Relaxed structures from a DFT study of C on O's site next to interstitial H in HfO2 (Pca21)

They can include metastable forms and reference structures, such as a clean host or a free molecule. Learned potentials proposed many of the starting structures, and made any amorphous part.

A periodic cell (CHHf48O95, charge +1), relaxed in HSE06:
145
Lattice="-5.245 -10.0681 5.0615 -5.245 5.0341 -10.1229 5.245 -5.0341 -10.1229" pbc="T T T"
Hf -0.181 -1.181 -17.705
O -1.413 -4.832 -16.447
O -1.426 0.182 -16.438
O -0.742 -2.185 -15.905
Hf -2.447 -6.222 -15.189
Hf 0.155 -3.862 -15.176
Hf -2.464 -1.178 -15.168
O -3.854 -5.235 -13.925
O -1.238 -4.839 -13.923
O -3.833 -0.18 -13.911
O -1.216 0.192 -13.905
O -4.544 -7.908 -13.369
O -1.917 -7.207 -13.382
O -4.556 -2.86 -13.405
O 0.689 -2.87 -13.359
O -1.918 -2.164 -13.362
Hf -2.798 -8.895 -12.655
Hf -0.177 -6.18 -12.651
Hf -2.805 -3.852 -12.658
Hf 2.452 -3.857 -12.657
Hf -5.425 -6.229 -12.638
Hf -0.159 -1.161 -12.643
Hf -2.79 1.179 -12.645
O -4.044 -10.257 -11.399
O -1.42 -9.891 -11.398
O -4.035 -5.222 -11.393
O 1.22 -5.207 -11.383
O -1.409 -4.818 -11.392
O 3.842 -4.838 -11.387
O -4.033 -0.179 -11.376
O -1.429 0.179 -11.37
O -0.705 -7.195 -10.874
O -3.333 -2.865 -10.855
O 1.9 -2.826 -10.864
O -3.329 -7.906 -10.846
O -5.95 -7.212 -10.842
O -5.935 -2.161 -10.805
O -0.694 -2.139 -10.819
O -3.301 2.171 -10.829
Hf -2.457 -11.267 -10.14
Hf -5.077 -8.906 -10.117
Hf 0.156 -8.878 -10.115
Hf -2.455 -6.206 -10.148
Hf 2.804 -6.186 -10.114
Hf -5.08 -3.865 -10.112
Hf 0.166 -3.841 -10.13
Hf -2.48 -1.19 -10.119
Hf -5.075 1.182 -10.114
O -3.868 -10.326 -8.884
O -1.197 -9.921 -8.898
O 1.388 -5.229 -8.854
O -6.448 -4.854 -8.853
O -1.218 -4.833 -8.869
O 4.025 -4.847 -8.851
O -3.842 -0.188 -8.851
O -6.464 0.199 -8.851
O -3.826 -5.224 -8.846
O -1.232 0.171 -8.845
O -1.86 -7.217 -8.416
O -1.906 -12.259 -8.337
O -4.485 -7.903 -8.32
O 0.687 -7.898 -8.293
O -7.128 -7.211 -8.302
O 3.317 -7.201 -8.31
O -4.531 -2.859 -8.306
O 0.702 -2.877 -8.301
O -7.163 -2.173 -8.306
O -1.919 -2.171 -8.304
O -4.545 2.171 -8.303
Hf -2.715 -8.928 -7.721
Hf -0.149 -11.28 -7.601
Hf 2.446 -8.89 -7.592
Hf -5.382 -6.226 -7.59
Hf -0.187 -6.178 -7.644
Hf -8.023 -3.875 -7.588
Hf 2.452 -3.864 -7.585
Hf -2.8 -3.842 -7.588
Hf -5.423 -1.163 -7.6
Hf -0.162 -1.195 -7.568
Hf -2.812 1.173 -7.576
O -1.349 -10.001 -6.391
O 1.249 -10.295 -6.326
O -4.026 -10.112 -6.329
O 1.182 -5.259 -6.313
O -9.261 -5.235 -6.33
O -4.034 -5.196 -6.29
O -6.637 -4.868 -6.323
O -1.371 -4.835 -6.331
O -4.038 -0.197 -6.321
O -1.414 0.182 -6.33
O -0.696 -12.277 -5.773
C -2.517 -7.854 -5.801
O 1.814 -7.87 -5.789
O -1.049 -7.405 -5.795
O -5.841 -7.231 -5.779
O -8.556 -2.886 -5.775
O -3.312 -2.879 -5.753
O 1.926 -2.866 -5.784
O -5.949 -2.157 -5.79
O -0.697 -2.163 -5.763
O -3.351 2.166 -5.79
Hf 0.183 -13.945 -5.059
Hf -2.438 -11.249 -5.068
Hf 0.199 -8.989 -5.056
Hf -7.68 -6.21 -5.054
Hf -5.168 -8.964 -4.997
H -2.554 -8.603 -5.013
Hf -5.104 -3.819 -5.036
Hf 0.201 -3.84 -5.05
Hf -2.457 -1.167 -5.05
Hf -2.504 -5.926 -4.945
O -3.853 -10.264 -3.798
O -1.22 -9.885 -3.791
O -9.072 -5.242 -3.802
O -6.463 -4.851 -3.792
O -1.179 -4.778 -3.752
O -3.84 -0.172 -3.799
O -1.213 0.187 -3.799
O -3.885 -5.13 -3.714
O -1.924 -12.248 -3.255
O -4.509 -7.867 -3.318
O -7.14 -7.231 -3.265
O -4.539 -2.812 -3.242
O 0.73 -2.844 -3.247
O -1.921 -2.144 -3.226
O -1.941 -7.107 -3.134
Hf -2.789 -8.857 -2.521
Hf -5.42 -6.205 -2.511
Hf -0.173 -6.212 -2.501
Hf -2.796 -3.791 -2.453
Hf -0.162 -1.164 -2.527
O -4.025 -10.249 -1.27
O -1.408 -9.874 -1.262
O -4.045 -5.207 -1.233
O -1.409 -4.829 -1.239
O -3.338 -7.89 -0.723
O -5.956 -7.228 -0.741
O -3.336 -2.843 -0.682
O -0.705 -2.167 -0.719
Hf -2.441 -11.239 0.01
Hf -5.072 -8.907 0.004
Hf -2.455 -6.204 0.006
O -3.826 -10.269 1.261
O -3.834 -5.217 1.277
O -4.525 -7.933 1.809

A periodic cell (CHHf48O95, charge -1), relaxed in HSE06:
145
Lattice="-5.245 -10.0681 5.0615 -5.245 5.0341 -10.1229 5.245 -5.0341 -10.1229" pbc="T T T"
Hf -0.174 -1.194 -17.684
C -1.392 -4.76 -16.403
O -1.412 0.206 -16.446
H -1.974 -4.046 -15.809
O -0.66 -2.098 -15.816
Hf -2.443 -6.237 -15.158
Hf 0.227 -3.891 -15.172
Hf -2.444 -1.172 -15.18
O -3.827 -5.209 -13.918
O -3.841 -0.183 -13.923
O -1.222 0.205 -13.906
O -1.188 -4.842 -13.816
O -4.531 -7.882 -13.379
O -4.531 -2.862 -13.374
O -1.932 -2.163 -13.355
O -1.897 -7.223 -13.344
O 0.717 -2.861 -13.312
Hf -2.792 1.173 -12.653
Hf -2.797 -8.895 -12.644
Hf -5.407 -6.194 -12.644
Hf -0.167 -6.213 -12.62
Hf -2.781 -3.867 -12.632
Hf 2.453 -3.856 -12.631
Hf -0.181 -1.181 -12.649
O -4.025 -10.248 -11.387
O -1.409 -9.883 -11.388
O -4.033 -5.212 -11.375
O 1.217 -5.224 -11.371
O 3.839 -4.849 -11.377
O -4.031 -0.193 -11.393
O -1.416 0.189 -11.378
O -1.413 -4.845 -11.337
O -5.951 -2.176 -10.871
O -3.332 -7.895 -10.834
O -5.944 -7.201 -10.839
O -0.715 -7.206 -10.824
O -3.324 -2.86 -10.823
O 1.923 -2.872 -10.812
O -0.708 -2.166 -10.825
O -3.328 2.171 -10.849
Hf -2.455 -11.242 -10.117
Hf -5.081 -8.896 -10.117
Hf 0.157 -8.9 -10.131
Hf -2.461 -6.207 -10.097
Hf 2.796 -6.211 -10.108
Hf 0.164 -3.859 -10.106
Hf -5.072 -3.831 -10.087
Hf -2.462 -1.171 -10.107
Hf -5.073 1.171 -10.128
O -3.845 -10.258 -8.857
O -1.23 -9.876 -8.857
O 1.411 -5.218 -8.851
O -6.455 -4.853 -8.856
O -3.851 -0.167 -8.86
O -6.498 0.187 -8.931
O -1.217 0.189 -8.854
O -3.841 -5.216 -8.845
O -1.213 -4.843 -8.836
O 4.037 -4.847 -8.846
O -7.156 -2.192 -8.36
O -1.924 -12.242 -8.313
O -4.548 -7.898 -8.31
O 0.665 -7.89 -8.345
O -7.166 -7.205 -8.31
O -1.939 -7.197 -8.292
O 3.328 -7.198 -8.306
O 0.705 -2.858 -8.302
O -4.538 -2.844 -8.291
O -1.915 -2.159 -8.295
O -4.532 2.181 -8.322
Hf 2.439 -8.927 -7.68
Hf -0.177 -11.243 -7.587
Hf -2.802 -8.896 -7.586
Hf -5.422 -6.21 -7.586
Hf -0.17 -6.209 -7.583
Hf 2.454 -3.855 -7.587
Hf -8.033 -3.849 -7.59
Hf -2.811 -3.838 -7.577
Hf -0.163 -1.167 -7.587
Hf -2.788 1.163 -7.592
Hf -5.482 -1.098 -7.521
O -4.041 -10.261 -6.325
O 1.158 -10.231 -6.338
O -1.433 -9.885 -6.325
O -9.28 -5.229 -6.32
O -4.036 -5.231 -6.323
O 1.207 -5.201 -6.331
O -6.665 -4.867 -6.327
O -1.412 -4.841 -6.323
O -3.936 -0.24 -6.318
O -1.372 0.207 -6.324
O -0.715 -12.247 -5.78
O -3.338 -7.901 -5.777
O 1.871 -7.834 -5.812
O -5.954 -7.211 -5.777
O -0.724 -7.205 -5.785
O -8.588 -2.866 -5.801
O 1.922 -2.859 -5.774
O -5.969 -2.242 -5.793
O -0.695 -2.164 -5.78
O -3.315 2.173 -5.798
O -3.308 -2.89 -5.74
Hf 0.17 -13.932 -5.054
Hf -2.451 -11.245 -5.053
Hf -5.079 -8.896 -5.06
Hf 0.174 -8.883 -5.066
Hf -7.704 -6.212 -5.054
Hf -2.456 -6.206 -5.067
Hf -5.072 -3.874 -5.05
Hf 0.169 -3.859 -5.062
Hf -2.432 -1.176 -5.058
O -3.837 -10.257 -3.795
O -1.21 -9.879 -3.797
O -9.08 -5.218 -3.791
O -3.836 -5.238 -3.793
O -6.459 -4.856 -3.793
O -1.217 -4.848 -3.81
O -3.817 -0.192 -3.781
O -1.207 0.184 -3.79
O -1.917 -7.209 -3.259
O -1.912 -12.232 -3.239
O -4.542 -7.906 -3.247
O -7.158 -7.212 -3.249
O -4.539 -2.868 -3.242
O 0.704 -2.862 -3.249
O -1.911 -2.173 -3.237
Hf -2.786 -8.897 -2.531
Hf -5.414 -6.218 -2.527
Hf -0.167 -6.209 -2.544
Hf -2.794 -3.861 -2.535
Hf -0.167 -1.176 -2.522
O -4.017 -10.264 -1.264
O -1.406 -9.876 -1.264
O -4.028 -5.222 -1.28
O -1.403 -4.849 -1.299
O -3.333 -7.905 -0.734
O -5.943 -7.196 -0.707
O -3.325 -2.871 -0.71
O -0.706 -2.172 -0.716
Hf -2.446 -11.239 0.002
Hf -5.07 -8.895 0.005
Hf -2.446 -6.217 -0.027
O -3.869 -5.26 1.232
O -3.83 -10.253 1.267
O -4.547 -7.904 1.817

A periodic cell (CHHf48O95, charge -3), relaxed in HSE06:
145
Lattice="-5.245 -10.0681 5.0615 -5.245 5.0341 -10.1229 5.245 -5.0341 -10.1229" pbc="T T T"
Hf -0.186 -1.177 -17.772
O -1.415 -4.864 -16.45
O -1.407 0.191 -16.405
O -0.69 -2.17 -15.867
O -3.329 -2.883 -15.849
Hf -2.458 -6.232 -15.184
Hf 0.19 -3.846 -15.173
Hf -2.436 -1.181 -15.178
O -3.838 -5.235 -13.916
O -1.222 -4.837 -13.923
O -3.814 -0.212 -13.906
O -1.209 0.192 -13.899
O -1.915 -7.211 -13.385
O -4.556 -2.886 -13.353
O 0.679 -2.844 -13.402
O -1.936 -2.165 -13.351
O -4.534 -7.887 -13.309
Hf -0.162 -6.193 -12.661
Hf -2.802 -3.866 -12.661
Hf -2.824 1.189 -12.652
Hf -2.803 -8.882 -12.635
Hf -5.423 -6.228 -12.648
Hf 2.5 -3.932 -12.602
Hf -0.168 -1.19 -12.649
O -4.03 -10.272 -11.395
O -1.418 -9.879 -11.375
O -4.039 -5.23 -11.381
O 1.122 -5.163 -11.427
C 3.909 -4.893 -11.381
O -1.45 -4.845 -11.386
O -4.08 -0.134 -11.376
O -1.433 0.201 -11.387
O -3.344 -2.85 -10.857
O 1.88 -2.808 -10.85
O -3.329 -7.908 -10.812
O -5.942 -7.202 -10.813
O -0.734 -7.204 -10.848
O -5.957 -2.22 -10.817
O -0.722 -2.164 -10.847
O -3.362 2.194 -10.786
Hf -2.449 -11.257 -10.104
Hf -5.082 -8.919 -10.127
Hf 0.156 -8.879 -10.102
Hf -2.454 -6.212 -10.12
Hf 2.973 -6.213 -10.064
Hf -5.077 -3.872 -10.118
Hf 0.175 -3.863 -10.136
Hf -2.472 -1.161 -10.139
Hf -5.097 1.269 -10.081
H -5.565 3.509 -9.602
O -3.834 -10.247 -8.861
O 1.409 -5.233 -8.882
O -1.215 -4.842 -8.859
O -3.844 -0.208 -8.867
O -6.481 0.215 -8.861
O -1.218 0.192 -8.893
O -1.224 -9.885 -8.839
O -3.831 -5.225 -8.844
O -6.452 -4.85 -8.85
O 3.991 -4.701 -8.723
O -1.91 -12.241 -8.288
O -4.54 -7.893 -8.302
O 0.67 -7.919 -8.259
O -7.15 -7.191 -8.287
O -1.916 -7.199 -8.311
O -4.541 -2.866 -8.316
O 0.711 -2.862 -8.333
O -7.148 -2.172 -8.289
O -1.923 -2.168 -8.343
O -4.543 2.079 -8.19
O 3.267 -7.186 -8.139
Hf -0.185 -11.27 -7.567
Hf -2.794 -8.886 -7.588
Hf 2.429 -8.91 -7.555
Hf -5.401 -6.199 -7.582
Hf -0.157 -6.196 -7.591
Hf -8.035 -3.878 -7.584
Hf -2.786 -3.854 -7.592
Hf 2.443 -3.866 -7.589
Hf -5.412 -1.163 -7.597
Hf -0.163 -1.175 -7.633
Hf -2.778 1.182 -7.607
O -9.151 -5.303 -6.363
O -1.378 0.197 -6.394
O 1.205 -10.253 -6.312
O -4.046 -10.228 -6.34
O -1.421 -9.865 -6.318
O -4.012 -5.226 -6.307
O 1.213 -5.216 -6.322
O -6.594 -4.807 -6.318
O -1.412 -4.843 -6.323
O -4.024 -0.184 -6.348
O -0.696 -2.184 -5.876
O -3.324 -7.875 -5.777
O -5.955 -7.198 -5.787
O -0.696 -7.197 -5.777
O -8.584 -2.867 -5.815
O 1.931 -2.861 -5.781
O -3.339 -2.847 -5.838
O -5.929 -2.159 -5.755
O -3.284 2.146 -5.759
O -0.676 -12.188 -5.712
Hf 0.136 -14.02 -5.103
Hf -2.44 -11.257 -5.055
Hf -5.074 -8.881 -5.071
Hf -7.668 -6.168 -5.065
Hf -2.45 -1.148 -5.135
Hf 0.157 -8.889 -5.049
Hf -2.441 -6.182 -5.027
Hf -5.021 -3.841 -5.02
Hf 0.174 -3.831 -5.038
O -1.228 0.192 -3.917
O -3.844 -10.239 -3.821
O -1.215 -9.869 -3.785
O -9.039 -5.188 -3.793
O -3.781 -5.184 -3.758
O -1.155 -4.865 -3.778
O -6.427 -4.839 -3.787
O -3.835 -0.214 -3.82
O -1.892 -2.211 -3.489
O -4.538 -7.881 -3.261
O -1.905 -7.233 -3.266
O 0.775 -2.85 -3.319
O -1.957 -12.186 -3.204
O -7.156 -7.192 -3.244
O -4.505 -2.847 -3.208
Hf -0.246 -1.112 -2.562
Hf -2.784 -8.907 -2.545
Hf -5.382 -6.175 -2.515
Hf -0.177 -6.221 -2.499
Hf -2.668 -3.72 -2.391
O -4.027 -10.267 -1.294
O -1.421 -9.886 -1.252
O -1.489 -5.03 -1.269
O -4.06 -5.194 -1.228
O -0.975 -2.618 -1.22
O -3.329 -7.897 -0.762
O -5.937 -7.193 -0.72
O -3.387 -2.82 -0.65
Hf -2.457 -11.254 0.011
Hf -5.067 -8.895 -0.03
Hf -2.491 -6.238 0.029
O -3.829 -10.214 1.225
O -3.854 -5.228 1.288
O -4.515 -7.876 1.77

A periodic cell (CHHf48O95, charge +1), relaxed in DD-r2SCAN (21.2% exact exchange):
145
Lattice="-5.2256 -10.0338 5.043 -5.2256 5.0169 -10.086 5.2256 -5.0169 -10.086" pbc="T T T"
Hf -0.178 -1.175 -17.641
O -1.399 -4.81 -16.388
O -1.411 0.186 -16.379
O -0.731 -2.171 -15.835
Hf -2.437 -6.199 -15.133
Hf 0.156 -3.851 -15.121
Hf -2.454 -1.173 -15.113
O -3.845 -5.224 -13.876
O -1.239 -4.817 -13.874
O -3.825 -0.185 -13.861
O -1.216 0.196 -13.856
O -4.531 -7.889 -13.309
O -1.915 -7.175 -13.321
O -4.544 -2.857 -13.346
O 0.683 -2.867 -13.298
O -1.915 -2.15 -13.301
Hf -2.785 -8.867 -12.609
Hf -5.402 -6.206 -12.593
Hf -0.174 -6.158 -12.605
Hf -2.793 -3.842 -12.613
Hf 2.446 -3.847 -12.612
Hf -0.157 -1.157 -12.596
Hf -2.777 1.173 -12.599
O -4.019 -10.229 -11.357
O -1.404 -9.851 -11.357
O -4.011 -5.209 -11.354
O -1.395 -4.796 -11.352
O 1.225 -5.196 -11.342
O 3.838 -4.816 -11.347
O -4.008 -0.184 -11.335
O -1.414 0.184 -11.331
O -3.309 -7.887 -10.795
O -5.919 -7.181 -10.79
O -0.694 -7.163 -10.822
O -3.312 -2.862 -10.804
O 1.901 -2.826 -10.813
O -5.904 -2.147 -10.754
O -0.683 -2.125 -10.767
O -3.281 2.155 -10.777
Hf -2.446 -11.227 -10.103
Hf -5.057 -8.878 -10.081
Hf 0.157 -8.851 -10.079
Hf -2.445 -6.183 -10.111
Hf 2.795 -6.164 -10.078
Hf -5.06 -3.854 -10.076
Hf 0.167 -3.832 -10.093
Hf -2.468 -1.184 -10.082
Hf -5.055 1.177 -10.076
O -3.856 -10.294 -8.851
O -1.196 -9.885 -8.867
O -3.817 -5.211 -8.816
O 1.378 -5.217 -8.823
O -6.429 -4.832 -8.822
O -1.22 -4.811 -8.836
O 4.005 -4.825 -8.82
O -3.832 -0.192 -8.82
O -6.445 0.203 -8.82
O -1.23 0.178 -8.816
O -1.86 -7.188 -8.376
O -1.903 -12.211 -8.294
O -4.475 -7.884 -8.279
O 0.679 -7.88 -8.251
O -7.107 -7.179 -8.26
O 3.3 -7.169 -8.268
O -4.518 -2.856 -8.264
O 0.695 -2.875 -8.259
O -7.14 -2.159 -8.264
O -1.916 -2.155 -8.261
O -4.533 2.156 -8.26
Hf -2.705 -8.9 -7.69
Hf -0.145 -11.241 -7.575
Hf 2.44 -8.862 -7.566
Hf -5.36 -6.203 -7.562
Hf -0.185 -6.158 -7.615
Hf -7.99 -3.864 -7.56
Hf 2.445 -3.854 -7.558
Hf -2.787 -3.831 -7.561
Hf -5.4 -1.157 -7.573
Hf -0.158 -1.188 -7.542
Hf -2.798 1.167 -7.549
O -1.336 -9.961 -6.367
O 1.253 -10.265 -6.305
O -4.002 -10.088 -6.305
O -9.217 -5.223 -6.307
O -4.012 -5.18 -6.271
O 1.185 -5.248 -6.291
O -6.604 -4.845 -6.3
O -1.358 -4.815 -6.308
O -4.013 -0.203 -6.3
O -1.398 0.187 -6.308
C -2.522 -7.832 -5.769
O 1.814 -7.849 -5.758
O -1.047 -7.378 -5.765
O 1.928 -2.865 -5.751
O -5.918 -2.141 -5.756
O -3.329 2.15 -5.756
O -0.685 -12.227 -5.739
O -5.813 -7.198 -5.746
O -8.516 -2.883 -5.742
O -3.29 -2.877 -5.719
O -0.686 -2.148 -5.731
Hf -2.429 -11.211 -5.05
Hf 0.184 -13.9 -5.04
Hf 0.197 -8.96 -5.04
Hf -5.143 -8.933 -4.981
H -2.549 -8.578 -4.984
Hf -7.65 -6.187 -5.036
Hf -5.085 -3.808 -5.018
Hf 0.202 -3.828 -5.031
Hf -2.446 -1.162 -5.032
Hf -2.494 -5.904 -4.929
O -3.842 -10.235 -3.784
O -1.219 -9.847 -3.778
O -9.044 -5.231 -3.788
O -6.445 -4.828 -3.779
O -3.832 -0.179 -3.786
O -1.214 0.191 -3.787
O -3.875 -5.119 -3.704
O -1.18 -4.755 -3.738
O -4.496 -7.849 -3.291
O -1.922 -12.2 -3.231
O -7.118 -7.199 -3.24
O -4.526 -2.811 -3.217
O 0.723 -2.841 -3.223
O -1.918 -2.129 -3.202
O -1.938 -7.076 -3.111
Hf -2.774 -8.83 -2.51
Hf -5.397 -6.182 -2.502
Hf -0.168 -6.188 -2.492
Hf -0.158 -1.158 -2.518
Hf -2.783 -3.781 -2.445
O -3.999 -10.221 -1.266
O -1.393 -9.836 -1.258
O -4.02 -5.195 -1.231
O -1.394 -4.807 -1.235
O -3.316 -7.872 -0.707
O -5.925 -7.196 -0.726
O -3.314 -2.842 -0.668
O -0.694 -2.152 -0.704
Hf -2.431 -11.199 0.009
Hf -5.052 -8.879 0.004
Hf -2.444 -6.181 0.005
O -3.817 -10.24 1.255
O -3.824 -5.206 1.271
O -4.513 -7.915 1.815

A periodic cell (CHHf48O95, charge -1), relaxed in DD-r2SCAN (21.2% exact exchange):
145
Lattice="-5.2256 -10.0338 5.043 -5.2256 5.0169 -10.086 5.2256 -5.0169 -10.086" pbc="T T T"
Hf -0.171 -1.187 -17.624
O -1.398 0.211 -16.391
C -1.382 -4.739 -16.348
H -1.959 -4.034 -15.752
O -0.651 -2.084 -15.749
Hf -2.434 -6.211 -15.107
Hf 0.227 -3.877 -15.118
Hf -2.436 -1.164 -15.129
O -3.819 -5.195 -13.87
O -3.834 -0.187 -13.876
O -1.224 0.211 -13.86
O -1.189 -4.821 -13.769
O -4.519 -7.862 -13.321
O -1.895 -7.191 -13.286
O -4.52 -2.859 -13.316
O 0.709 -2.859 -13.252
O -1.93 -2.149 -13.299
Hf -2.784 -8.866 -12.601
Hf -5.385 -6.171 -12.602
Hf -0.165 -6.19 -12.577
Hf -2.769 -3.855 -12.588
Hf 2.446 -3.845 -12.587
Hf -0.179 -1.174 -12.606
Hf -2.781 1.167 -12.61
O -1.396 -9.844 -11.35
O -4.007 -0.199 -11.355
O -4.002 -10.218 -11.349
O -4.01 -5.2 -11.337
O 1.221 -5.211 -11.333
O -1.4 -4.823 -11.3
O 3.834 -4.826 -11.339
O -1.402 0.193 -11.341
O -3.312 -7.875 -10.786
O -5.915 -7.169 -10.791
O -0.705 -7.175 -10.776
O -3.305 -2.858 -10.774
O 1.924 -2.869 -10.763
O -5.922 -2.161 -10.823
O -0.699 -2.151 -10.777
O -3.308 2.156 -10.8
Hf -2.445 -11.201 -10.083
Hf -5.061 -8.867 -10.083
Hf 0.157 -8.872 -10.097
Hf -2.451 -6.184 -10.063
Hf 2.786 -6.188 -10.074
Hf -5.054 -3.821 -10.054
Hf 0.164 -3.847 -10.072
Hf -2.453 -1.165 -10.073
Hf -5.054 1.165 -10.095
O -6.478 0.191 -8.902
O -3.837 -10.229 -8.828
O -1.231 -9.837 -8.829
O -3.833 -5.204 -8.816
O 1.4 -5.206 -8.822
O -6.438 -4.832 -8.826
O -1.215 -4.821 -8.807
O 4.015 -4.824 -8.817
O -3.844 -0.174 -8.83
O -1.219 0.194 -8.826
O -1.922 -12.193 -8.274
O -4.536 -7.878 -8.27
O 0.656 -7.87 -8.306
O -7.144 -7.173 -8.27
O -1.937 -7.165 -8.252
O 3.311 -7.166 -8.267
O 0.697 -2.855 -8.262
O -4.526 -2.842 -8.252
O -7.133 -2.179 -8.323
O -1.913 -2.144 -8.256
O -4.519 2.168 -8.285
Hf 2.431 -8.897 -7.653
Hf -0.174 -11.203 -7.562
Hf -2.79 -8.867 -7.561
Hf -5.4 -6.187 -7.561
Hf -0.168 -6.186 -7.557
Hf -8.001 -3.838 -7.565
Hf -2.798 -3.828 -7.553
Hf 2.446 -3.843 -7.562
Hf -0.161 -1.161 -7.562
Hf -2.777 1.157 -7.567
Hf -5.457 -1.096 -7.501
O -4.018 -10.232 -6.306
O 1.161 -10.201 -6.316
O -1.42 -9.845 -6.305
O -9.237 -5.217 -6.301
O -4.013 -5.218 -6.304
O 1.21 -5.187 -6.311
O -6.632 -4.845 -6.307
O -1.399 -4.818 -6.304
O -3.916 -0.244 -6.299
O -1.36 0.211 -6.305
O 1.865 -7.808 -5.785
O -0.716 -7.172 -5.755
O -8.549 -2.862 -5.773
O -5.94 -2.228 -5.764
O -3.295 2.159 -5.768
O -0.705 -12.198 -5.75
O -3.319 -7.881 -5.747
O -5.925 -7.179 -5.746
O -3.288 -2.887 -5.71
O 1.922 -2.856 -5.744
O -0.685 -2.149 -5.75
Hf -2.447 -6.182 -5.052
Hf 0.171 -13.886 -5.039
Hf -2.442 -11.204 -5.038
Hf -5.06 -8.868 -5.045
Hf 0.172 -8.854 -5.05
Hf -7.676 -6.189 -5.038
Hf -5.054 -3.863 -5.035
Hf 0.168 -3.847 -5.047
Hf -2.424 -1.171 -5.042
O -3.83 -10.228 -3.785
O -1.213 -9.84 -3.786
O -9.054 -5.206 -3.78
O -3.829 -5.226 -3.782
O -6.442 -4.833 -3.782
O -1.22 -4.825 -3.8
O -3.808 -0.197 -3.77
O -1.209 0.19 -3.78
O -1.91 -12.182 -3.217
O -4.531 -7.886 -3.226
O -7.137 -7.18 -3.227
O -1.916 -7.176 -3.237
O -4.527 -2.866 -3.221
O 0.696 -2.86 -3.227
O -1.909 -2.158 -3.216
Hf -2.774 -8.868 -2.524
Hf -5.393 -6.195 -2.521
Hf -0.165 -6.186 -2.538
Hf -2.782 -3.85 -2.529
Hf -0.164 -1.169 -2.516
O -3.994 -10.234 -1.263
O -1.392 -9.836 -1.262
O -4.005 -5.209 -1.279
O -1.389 -4.826 -1.298
O -3.314 -7.885 -0.722
O -5.914 -7.164 -0.695
O -3.305 -2.868 -0.698
O -0.696 -2.157 -0.705
Hf -2.437 -11.199 -0.001
Hf -5.051 -8.866 0.002
Hf -2.437 -6.193 -0.03
O -3.86 -5.248 1.225
O -3.823 -10.224 1.259
O -4.535 -7.884 1.82
